Relaxed structures from a DFT study of B on C's site at the C core of the Frank partial of vacancy type in SiC (P63mc)

They can include metastable forms and reference structures, such as a clean host or a free molecule. Learned potentials proposed many of the starting structures, and made any amorphous part.

Carriers that the clean core traps (360 C and 360 Si atoms, charge +2), relaxed in r2SCAN:
720
Lattice="15.9459 -19.0004 0.0069 16.0182 19.0004 0.1043 0 0 12.3107" pbc="T T T"
C 17.71 -11.626 0.037
C 15.939 -9.072 0.034
C 14.211 -6.495 0.034
Si 5.337 2.977 0.029
C 5.356 4.903 0.043
Si 21.26 -10.873 0.061
C 21.255 -8.992 0.061
Si 19.476 -8.428 0.055
Si 24.801 -8.041 0.069
C 19.489 -6.544 0.069
Si 15.996 -5.933 0.057
Si 21.243 -5.863 0.075
C 16.05 -4.063 0.085
C 21.262 -3.999 0.092
Si 12.584 -3.357 0.068
Si 17.812 -3.438 0.098
C 17.892 -1.566 0.134
C 12.736 -1.53 0.139
Si 16.157 -0.938 0.134
Si 21.367 -0.912 0.145
C 8.962 2.835 0.112
C 14.289 3.403 0.135
C 19.488 3.424 0.145
Si 10.733 3.738 0.128
Si 21.243 3.993 0.142
Si 16.032 4.056 0.134
C 10.679 5.592 0.106
Si 7.106 5.754 0.078
C 16.006 5.929 0.113
C 21.27 5.854 0.105
Si 12.456 6.371 0.108
Si 17.768 6.574 0.11
C 7.123 7.652 0.072
C 12.466 8.247 0.093
C 17.767 8.468 0.09
Si 10.66 8.679 0.085
Si 15.991 9.08 0.09
C 10.664 10.558 0.069
Si 11.041 -0.901 0.167
C 11.054 0.893 0.202
C 16.132 0.927 0.162
Si 14.4 1.545 0.161
Si 19.542 1.553 0.206
C 21.276 0.917 0.294
Si 9.252 1 0.274
C 8.038 -3.354 1.339
Si 7.995 -5.254 1.432
C 25.254 0.463 1.354
C 16.753 -16.742 1.522
C 13.221 -14.036 1.521
Si 15.015 -13.481 1.54
C 9.727 -11.101 1.519
Si 13.281 -10.824 1.543
C 7.948 -8.391 1.493
Si 11.522 -8.16 1.53
C 11.539 -6.28 1.535
C 6.179 -5.667 1.482
C 2.633 -2.886 1.476
Si 4.459 -2.293 1.463
Si 24.233 -1.104 1.542
C 4.409 -0.327 1.514
Si 0.743 0.335 1.494
Si 27.174 0.533 1.497
Si 2.617 2.906 1.538
C 18.596 -14.182 1.563
Si 20.378 -13.485 1.586
C 15.037 -11.567 1.557
C 20.393 -11.572 1.595
Si 18.598 -10.982 1.581
C 18.6 -9.09 1.589
C 13.271 -8.935 1.552
C 23.926 -8.75 1.608
Si 16.832 -8.454 1.579
Si 22.121 -8.301 1.604
C 16.855 -6.567 1.595
C 22.124 -6.436 1.612
Si 18.62 -5.935 1.61
Si 13.358 -5.845 1.572
Si 23.871 -5.71 1.605
C 18.66 -4.064 1.632
C 13.424 -3.996 1.606
C 23.851 -3.891 1.601
Si 15.208 -3.425 1.627
Si 20.409 -3.403 1.637
Si 9.859 -3.055 1.555
Si 25.502 -2.977 1.598
C 29.108 -2.934 1.582
C 30.87 -0.302 1.579
Si 6.137 0.412 1.581
C 6.288 2.355 1.567
C 27.352 2.522 1.581
Si 29.168 3.031 1.603
Si 8.025 3.311 1.639
Si 23.869 3.802 1.581
C 8.016 5.208 1.625
C 23.925 5.648 1.592
Si 25.745 6.002 1.609
Si 9.773 6.094 1.64
Si 15.124 6.535 1.649
Si 20.411 6.512 1.641
C 9.795 7.973 1.626
Si 7.981 8.376 1.612
C 15.121 8.422 1.632
C 20.415 8.396 1.621
Si 23.991 8.719 1.606
Si 13.329 8.939 1.628
Si 18.655 9.082 1.625
C 13.32 10.839 1.611
C 18.645 10.985 1.611
Si 11.512 11.296 1.606
Si 22.207 11.414 1.603
Si 16.86 11.636 1.609
C 11.499 13.211 1.596
C 16.847 13.562 1.595
Si 13.218 14.087 1.591
Si 18.644 14.181 1.592
Si 14.963 16.756 1.58
C 15.306 -1.56 1.669
C 20.503 -1.543 1.676
C 10.018 -1.219 1.723
Si 13.587 -0.928 1.679
Si 18.747 -0.936 1.679
C 13.576 0.916 1.704
C 18.7 0.928 1.733
Si 11.842 1.492 1.729
Si 16.965 1.562 1.704
C 11.67 3.305 1.674
C 16.892 3.438 1.676
C 22.085 3.362 1.686
Si 13.41 3.984 1.671
Si 18.639 4.058 1.679
C 13.365 5.834 1.65
C 18.636 5.935 1.652
C 8.82 -0.168 1.855
Si 22.165 1.517 1.872
C 7.453 -0.675 2.169
Si 7.221 -2.539 2.823
Si 24.471 1.277 2.838
C 14.021 -16.688 3.037
Si 8.856 -7.866 3.03
C 8.854 -5.969 2.993
Si 5.328 -4.941 3.018
C 5.37 -2.966 2.989
C 1.675 -0.313 3.035
Si 15.843 -16.086 3.06
C 15.897 -14.165 3.079
Si 17.689 -13.538 3.1
Si 12.37 -13.297 3.06
C 17.71 -11.626 3.115
C 12.38 -11.385 3.078
Si 15.935 -10.963 3.101
Si 21.26 -10.873 3.138
Si 10.634 -10.576 3.061
C 15.939 -9.072 3.112
C 21.255 -8.992 3.139
C 10.606 -8.686 3.063
Si 14.184 -8.371 3.097
Si 19.476 -8.428 3.133
Si 24.801 -8.041 3.147
C 14.211 -6.495 3.112
C 19.489 -6.544 3.147
C 24.804 -6.172 3.143
Si 15.996 -5.933 3.135
Si 10.684 -5.597 3.069
Si 26.524 -5.27 3.141
C 10.744 -3.733 3.099
Si 12.584 -3.357 3.145
Si 22.999 -3.315 3.138
C 26.497 -3.341 3.135
Si 28.154 -2.335 3.115
C 23.162 -1.42 3.112
C 28.048 -0.269 3.062
Si 3.478 0.338 3.056
Si 29.935 0.359 3.109
C 3.544 2.264 3.079
Si 5.337 2.978 3.107
C 24.688 3.095 3.1
Si 26.531 3.326 3.126
C 5.356 4.903 3.121
C 26.592 5.247 3.147
Si 23.068 6.33 3.141
C 7.123 7.652 3.15
C 23.073 8.205 3.144
C 10.664 10.558 3.147
C 21.307 10.853 3.145
Si 14.176 11.552 3.147
Si 19.543 11.593 3.147
C 14.15 13.494 3.132
C 19.541 13.523 3.132
Si 15.929 14.189 3.132
C 15.901 16.121 3.121
Si 17.717 16.756 3.123
Si 21.243 -5.863 3.153
C 16.05 -4.063 3.163
C 21.262 -3.999 3.169
Si 17.812 -3.438 3.175
C 17.892 -1.566 3.212
C 12.736 -1.53 3.217
Si 11.04 -0.901 3.245
Si 16.157 -0.938 3.212
Si 21.367 -0.912 3.222
C 16.132 0.927 3.24
Si 14.399 1.545 3.239
C 8.962 2.834 3.19
C 14.289 3.403 3.213
C 19.488 3.424 3.222
Si 10.732 3.738 3.206
Si 21.243 3.993 3.219
Si 16.032 4.056 3.212
C 10.679 5.591 3.184
Si 7.106 5.754 3.156
C 16.006 5.929 3.191
C 21.27 5.854 3.182
Si 12.456 6.371 3.186
Si 17.768 6.574 3.187
C 12.466 8.247 3.17
C 17.767 8.468 3.168
Si 10.66 8.679 3.163
Si 21.32 8.958 3.156
Si 15.991 9.08 3.167
C 15.976 10.984 3.151
C 11.053 0.893 3.28
Si 19.542 1.553 3.284
C 21.276 0.917 3.372
Si 9.251 0.999 3.351
C 8.038 -3.353 4.417
C 25.254 0.463 4.432
Si 7.994 -5.253 4.509
Si 4.459 -2.293 4.54
C 16.753 -16.742 4.6
C 18.596 -14.182 4.64
C 13.221 -14.036 4.598
Si 15.015 -13.481 4.618
C 15.037 -11.567 4.635
C 9.727 -11.101 4.597
Si 13.281 -10.824 4.621
C 13.271 -8.935 4.629
C 7.948 -8.391 4.571
Si 11.522 -8.16 4.608
C 11.539 -6.28 4.612
C 6.179 -5.667 4.559
Si 9.858 -3.055 4.633
C 2.632 -2.886 4.553
Si 24.233 -1.104 4.62
C 4.407 -0.327 4.592
Si 0.743 0.335 4.572
Si 27.174 0.533 4.575
C 6.287 2.356 4.644
Si 2.617 2.906 4.616
Si 20.378 -13.485 4.663
C 20.393 -11.572 4.672
Si 18.598 -10.982 4.658
C 18.6 -9.09 4.667
C 23.926 -8.75 4.685
Si 16.832 -8.454 4.657
Si 22.121 -8.301 4.681
C 16.855 -6.567 4.673
C 22.124 -6.436 4.69
Si 18.62 -5.935 4.687
Si 13.358 -5.845 4.65
Si 23.871 -5.71 4.682
C 18.66 -4.064 4.71
C 13.424 -3.996 4.684
C 23.851 -3.891 4.678
Si 15.208 -3.425 4.705
Si 20.409 -3.403 4.715
Si 25.502 -2.977 4.676
C 29.108 -2.934 4.659
C 15.306 -1.56 4.747
C 30.87 -0.303 4.657
Si 6.136 0.413 4.657
C 27.352 2.522 4.658
Si 29.168 3.03 4.681
Si 8.025 3.311 4.717
Si 23.869 3.802 4.659
Si 13.41 3.984 4.748
C 8.016 5.208 4.703
C 23.925 5.648 4.669
C 13.365 5.834 4.728
C 18.636 5.935 4.73
Si 25.745 6.002 4.687
Si 9.773 6.094 4.718
Si 15.124 6.535 4.727
Si 20.411 6.512 4.719
C 9.795 7.973 4.704
Si 7.981 8.376 4.689
C 15.121 8.422 4.709
C 20.415 8.396 4.699
Si 23.991 8.719 4.684
Si 13.329 8.939 4.706
Si 18.655 9.082 4.703
C 13.32 10.839 4.689
C 18.645 10.985 4.688
Si 11.512 11.296 4.684
Si 22.207 11.414 4.681
Si 16.86 11.636 4.687
C 11.499 13.211 4.673
C 16.847 13.562 4.673
Si 13.218 14.086 4.668
Si 18.644 14.181 4.67
Si 14.963 16.756 4.658
C 20.503 -1.543 4.754
C 10.017 -1.219 4.801
Si 13.587 -0.928 4.757
Si 18.747 -0.936 4.756
C 13.576 0.916 4.781
C 18.7 0.928 4.811
Si 11.841 1.492 4.807
Si 16.965 1.562 4.782
C 11.67 3.305 4.751
C 16.892 3.438 4.754
C 22.085 3.362 4.763
Si 18.639 4.058 4.756
C 8.819 -0.167 4.934
Si 22.165 1.518 4.95
C 7.45 -0.674 5.25
Si 7.22 -2.539 5.901
Si 24.471 1.277 5.916
C 14.021 -16.688 6.115
Si 15.843 -16.086 6.138
Si 12.37 -13.297 6.138
Si 10.634 -10.576 6.139
C 10.606 -8.686 6.141
Si 8.856 -7.866 6.107
C 8.854 -5.969 6.071
Si 10.684 -5.597 6.147
Si 5.328 -4.941 6.096
C 5.369 -2.967 6.066
C 1.674 -0.313 6.113
C 28.048 -0.269 6.14
Si 3.478 0.338 6.134
C 15.897 -14.165 6.157
Si 17.689 -13.538 6.178
C 17.71 -11.626 6.192
C 12.38 -11.385 6.155
Si 15.935 -10.963 6.179
Si 21.26 -10.873 6.216
C 15.939 -9.072 6.189
C 21.255 -8.992 6.217
Si 14.184 -8.371 6.175
Si 19.476 -8.428 6.21
Si 24.801 -8.041 6.224
C 14.211 -6.495 6.19
C 19.489 -6.544 6.225
C 24.804 -6.172 6.221
Si 15.996 -5.933 6.212
Si 21.243 -5.863 6.231
Si 26.524 -5.27 6.218
C 16.05 -4.063 6.24
C 21.262 -3.999 6.247
C 10.744 -3.733 6.177
Si 12.584 -3.357 6.223
Si 22.999 -3.315 6.216
C 26.497 -3.341 6.213
Si 28.154 -2.335 6.193
C 23.162 -1.42 6.189
Si 29.935 0.359 6.187
C 3.544 2.264 6.156
Si 5.337 2.978 6.185
C 24.688 3.095 6.178
Si 26.531 3.326 6.204
C 5.356 4.903 6.198
C 26.592 5.247 6.224
Si 7.106 5.754 6.233
Si 23.068 6.33 6.218
C 7.123 7.652 6.228
C 12.466 8.247 6.248
C 23.073 8.205 6.222
C 17.767 8.468 6.245
Si 10.66 8.679 6.241
Si 21.32 8.958 6.234
Si 15.991 9.08 6.245
C 10.664 10.558 6.224
C 21.307 10.853 6.223
C 15.976 10.984 6.229
Si 14.176 11.552 6.225
Si 19.543 11.593 6.224
C 14.15 13.494 6.21
C 19.541 13.522 6.21
Si 15.929 14.189 6.21
C 15.901 16.121 6.198
Si 17.717 16.756 6.2
Si 17.812 -3.438 6.253
C 17.892 -1.566 6.289
C 12.736 -1.53 6.295
Si 11.04 -0.901 6.323
Si 16.157 -0.938 6.289
Si 21.367 -0.912 6.3
C 16.132 0.927 6.318
Si 14.399 1.545 6.316
C 8.962 2.835 6.268
C 14.289 3.403 6.29
C 19.488 3.424 6.3
Si 10.733 3.738 6.283
Si 21.243 3.993 6.297
Si 16.032 4.056 6.289
C 10.679 5.592 6.261
C 16.006 5.929 6.269
C 21.27 5.854 6.26
Si 12.456 6.371 6.264
Si 17.768 6.574 6.265
C 11.053 0.893 6.358
C 21.276 0.917 6.449
Si 9.251 1 6.43
Si 19.542 1.553 6.362
C 8.037 -3.353 7.495
C 25.254 0.463 7.509
C 7.948 -8.391 7.648
C 6.179 -5.667 7.637
Si 7.994 -5.253 7.587
C 2.632 -2.886 7.631
Si 4.459 -2.293 7.618
Si 0.743 0.335 7.649
C 16.753 -16.742 7.677
C 18.596 -14.182 7.718
C 13.221 -14.036 7.676
Si 15.015 -13.481 7.695
Si 20.378 -13.485 7.741
C 15.037 -11.567 7.713
C 9.727 -11.101 7.674
Si 18.598 -10.982 7.736
Si 13.281 -10.824 7.698
C 18.6 -9.09 7.744
C 13.271 -8.935 7.707
Si 16.832 -8.454 7.734
Si 11.522 -8.16 7.685
C 11.539 -6.28 7.69
Si 13.358 -5.845 7.728
Si 9.858 -3.055 7.711
C 29.108 -2.934 7.737
Si 24.233 -1.104 7.697
C 4.408 -0.327 7.669
C 30.869 -0.303 7.734
Si 6.138 0.411 7.726
Si 27.174 0.533 7.653
C 6.288 2.355 7.721
C 27.352 2.522 7.736
Si 2.617 2.906 7.694
Si 23.869 3.802 7.736
C 23.925 5.648 7.747
Si 13.218 14.086 7.746
Si 18.644 14.181 7.747
Si 14.963 16.756 7.735
C 20.393 -11.572 7.75
C 23.926 -8.75 7.763
Si 22.121 -8.301 7.759
C 16.855 -6.567 7.75
C 22.124 -6.436 7.767
Si 18.62 -5.935 7.765
Si 23.871 -5.71 7.76
C 18.66 -4.064 7.788
C 13.424 -3.996 7.762
C 23.851 -3.891 7.756
Si 15.208 -3.425 7.782
Si 20.409 -3.403 7.793
Si 25.502 -2.977 7.753
C 15.306 -1.56 7.824
C 20.503 -1.543 7.832
Si 13.587 -0.928 7.834
Si 18.747 -0.936 7.834
Si 29.168 3.031 7.758
Si 8.025 3.311 7.795
C 11.67 3.305 7.829
C 16.892 3.438 7.831
C 22.085 3.362 7.841
Si 13.41 3.985 7.826
Si 18.639 4.058 7.834
C 8.016 5.208 7.78
C 13.365 5.834 7.806
C 18.636 5.935 7.807
Si 25.745 6.002 7.764
Si 9.773 6.094 7.795
Si 15.124 6.536 7.804
Si 20.411 6.512 7.796
C 9.795 7.973 7.782
Si 7.981 8.376 7.767
C 15.121 8.422 7.787
C 20.415 8.396 7.776
Si 23.991 8.719 7.761
Si 13.329 8.939 7.784
Si 18.655 9.082 7.781
C 13.32 10.839 7.766
C 18.645 10.985 7.766
Si 11.512 11.296 7.761
Si 22.207 11.414 7.759
Si 16.86 11.636 7.765
C 11.498 13.211 7.751
C 16.847 13.562 7.751
C 10.016 -1.219 7.879
C 13.576 0.916 7.859
C 18.7 0.928 7.889
Si 11.841 1.492 7.884
Si 16.965 1.562 7.859
C 8.818 -0.168 8.013
Si 22.165 1.517 8.028
C 7.45 -0.675 8.331
Si 7.22 -2.539 8.979
Si 24.471 1.277 8.993
C 8.854 -5.969 9.148
C 5.369 -2.967 9.144
C 14.021 -16.688 9.192
Si 15.843 -16.086 9.215
C 15.897 -14.165 9.235
Si 12.37 -13.297 9.216
C 12.38 -11.385 9.233
Si 10.634 -10.576 9.216
C 10.606 -8.686 9.219
Si 8.856 -7.866 9.185
Si 10.684 -5.598 9.225
Si 5.328 -4.941 9.174
C 1.675 -0.313 9.19
C 28.048 -0.269 9.217
Si 3.479 0.338 9.211
C 3.545 2.264 9.234
Si 17.689 -13.538 9.255
C 17.71 -11.626 9.27
Si 15.935 -10.963 9.257
Si 21.26 -10.873 9.294
C 15.939 -9.072 9.267
C 21.255 -8.992 9.294
Si 14.184 -8.371 9.252
Si 19.476 -8.428 9.288
Si 24.801 -8.041 9.302
C 14.211 -6.495 9.267
C 19.489 -6.544 9.302
C 24.804 -6.172 9.298
Si 15.996 -5.933 9.29
Si 21.243 -5.863 9.308
Si 26.524 -5.27 9.296
C 16.05 -4.063 9.318
C 21.262 -3.999 9.325
C 10.744 -3.733 9.255
Si 12.584 -3.357 9.301
Si 17.812 -3.438 9.331
Si 22.999 -3.315 9.293
C 26.497 -3.341 9.291
Si 28.154 -2.335 9.271
C 23.162 -1.42 9.267
Si 29.935 0.359 9.265
C 8.962 2.835 9.345
Si 5.337 2.977 9.262
C 24.688 3.095 9.256
Si 26.531 3.326 9.282
C 5.356 4.903 9.276
C 26.592 5.247 9.302
C 10.679 5.592 9.339
Si 7.106 5.754 9.311
C 16.006 5.929 9.346
C 21.27 5.854 9.338
Si 23.068 6.33 9.296
Si 12.456 6.371 9.341
Si 17.768 6.574 9.343
C 7.123 7.652 9.305
C 12.466 8.247 9.326
C 23.073 8.205 9.299
C 17.767 8.468 9.323
Si 10.66 8.679 9.318
Si 21.32 8.958 9.311
Si 15.991 9.08 9.323
C 10.664 10.558 9.302
C 21.307 10.853 9.3
C 15.976 10.984 9.306
Si 14.176 11.552 9.302
Si 19.543 11.593 9.302
C 14.15 13.494 9.288
C 19.541 13.522 9.288
Si 15.929 14.189 9.287
C 15.901 16.121 9.276
Si 17.717 16.756 9.278
C 17.892 -1.566 9.367
C 12.736 -1.53 9.372
Si 11.04 -0.901 9.4
Si 16.157 -0.938 9.367
Si 21.367 -0.912 9.378
C 11.054 0.893 9.435
C 16.132 0.927 9.395
Si 14.4 1.545 9.394
Si 19.542 1.553 9.439
C 14.289 3.404 9.368
C 19.488 3.424 9.378
Si 10.733 3.738 9.361
Si 21.243 3.993 9.375
Si 16.032 4.056 9.367
C 21.276 0.917 9.527
Si 9.252 1 9.507
C 8.038 -3.354 10.573
C 25.254 0.463 10.587
C 7.948 -8.391 10.726
C 6.179 -5.667 10.715
Si 7.995 -5.254 10.665
C 2.632 -2.886 10.708
Si 4.459 -2.293 10.696
C 4.409 -0.327 10.746
Si 0.743 0.335 10.727
Si 27.174 0.533 10.73
C 16.753 -16.742 10.755
C 18.596 -14.182 10.796
C 13.221 -14.036 10.754
Si 15.015 -13.481 10.773
Si 20.378 -13.485 10.819
C 15.037 -11.567 10.79
C 20.393 -11.572 10.828
C 9.727 -11.101 10.752
Si 18.598 -10.982 10.814
Si 13.281 -10.824 10.776
C 18.6 -9.09 10.822
C 13.271 -8.935 10.785
C 23.926 -8.75 10.841
Si 16.832 -8.454 10.812
Si 22.121 -8.301 10.837
Si 11.522 -8.16 10.763
C 16.855 -6.567 10.828
C 22.124 -6.436 10.845
C 11.539 -6.28 10.767
Si 18.62 -5.935 10.842
Si 13.358 -5.845 10.805
Si 23.871 -5.71 10.838
C 13.425 -3.996 10.839
C 23.851 -3.891 10.834
Si 9.859 -3.055 10.789
Si 25.502 -2.977 10.831
C 29.108 -2.934 10.815
Si 24.232 -1.104 10.775
C 30.87 -0.302 10.812
Si 6.139 0.41 10.803
C 6.288 2.355 10.799
C 27.352 2.522 10.814
Si 2.617 2.906 10.771
Si 29.168 3.031 10.836
Si 23.869 3.802 10.814
C 23.925 5.648 10.825
Si 25.745 6.002 10.842
Si 7.981 8.376 10.845
Si 23.991 8.719 10.839
C 13.32 10.839 10.844
C 18.645 10.985 10.844
Si 11.512 11.296 10.839
Si 22.207 11.414 10.836
Si 16.86 11.636 10.842
C 11.499 13.211 10.829
C 16.847 13.562 10.828
Si 13.218 14.087 10.824
Si 18.644 14.181 10.825
Si 14.963 16.756 10.813
C 18.66 -4.064 10.865
Si 15.208 -3.425 10.86
Si 20.409 -3.403 10.87
C 15.306 -1.56 10.902
C 20.503 -1.543 10.909
Si 13.587 -0.928 10.912
Si 18.747 -0.936 10.912
C 13.576 0.916 10.937
Si 16.965 1.562 10.937
Si 8.025 3.311 10.872
C 11.67 3.305 10.907
C 16.892 3.438 10.909
C 22.085 3.362 10.919
Si 13.41 3.985 10.904
Si 18.639 4.058 10.912
C 8.016 5.208 10.858
C 13.365 5.834 10.883
C 18.636 5.935 10.885
Si 9.773 6.094 10.873
Si 15.124 6.536 10.882
Si 20.411 6.512 10.874
C 9.795 7.973 10.859
C 15.121 8.422 10.865
C 20.415 8.396 10.854
Si 13.329 8.939 10.861
Si 18.655 9.082 10.858
C 10.018 -1.219 10.956
C 18.7 0.928 10.966
Si 11.842 1.492 10.962
C 8.819 -0.168 11.09
Si 22.165 1.517 11.105
C 7.452 -0.676 11.405
Si 7.22 -2.539 12.056
Si 24.471 1.277 12.071
C 8.854 -5.97 12.226
C 5.37 -2.966 12.222
C 14.021 -16.688 12.27
Si 15.843 -16.086 12.293
C 15.897 -14.165 12.312
Si 17.689 -13.538 12.333
Si 12.37 -13.297 12.293
C 12.38 -11.385 12.31
Si 15.935 -10.963 12.334
Si 10.634 -10.576 12.294
C 10.606 -8.686 12.296
Si 14.184 -8.371 12.33
Si 8.856 -7.866 12.262
Si 10.684 -5.598 12.302
Si 5.328 -4.941 12.251
C 10.744 -3.733 12.332
Si 28.154 -2.335 12.348
C 23.162 -1.42 12.345
C 1.676 -0.313 12.268
C 28.048 -0.269 12.295
Si 3.48 0.338 12.289
Si 29.935 0.359 12.342
C 3.545 2.264 12.311
C 24.688 3.095 12.333
C 24.804 -6.172 12.376
Si 26.524 -5.27 12.374
Si 22.999 -3.315 12.371
C 26.497 -3.341 12.368
Si 26.531 3.326 12.359
C 26.592 5.247 12.38
Si 23.068 6.33 12.374
C 23.073 8.205 12.377
Si 21.32 8.958 12.389
C 21.307 10.853 12.378
C 15.976 10.984 12.384
Si 14.176 11.552 12.38
Si 19.543 11.593 12.38
C 14.15 13.494 12.365
C 19.541 13.522 12.365
Si 15.93 14.189 12.365
C 15.901 16.121 12.354
Si 17.718 16.756 12.356
